Relaxed structures: Ni2Ga with In on 1 of 8 Ga sites

The cell and atoms relaxed within their starting symmetry. The learned potential PET-MAD chose the sites of any additives.

The crystal (Ga7InNi16), relaxed in r2SCAN:
{"group": "C2", "cell": {"a": 10.735, "b": 6.983, "c": 8.07, "beta": 111.58}, "sites": [["Ga", "2b", 0, 0.4621, 0.5], ["Ga", "4c", 0.0095, 0.9551, 0.258], ["Ga", "4c", 0.2452, 0.2908, 0.3718], ["Ga", "4c", 0.2466, 0.7932, 0.12], ["In", "2a", 0, 0.4597, 0], ["Ni", "2a", 0, 0.8093, 0], ["Ni", "2b", 0, 0.7911, 0.5], ["Ni", "4c", 0.0087, 0.2824, 0.742], ["Ni", "4c", 0.1251, 0.1207, 0.5575], ["Ni", "4c", 0.1254, 0.6279, 0.8083], ["Ni", "4c", 0.1268, 0.1249, 0.068], ["Ni", "4c", 0.1274, 0.6265, 0.3175], ["Ni", "4c", 0.2343, 0.9623, 0.8655], ["Ni", "4c", 0.2442, 0.4552, 0.6233]]}
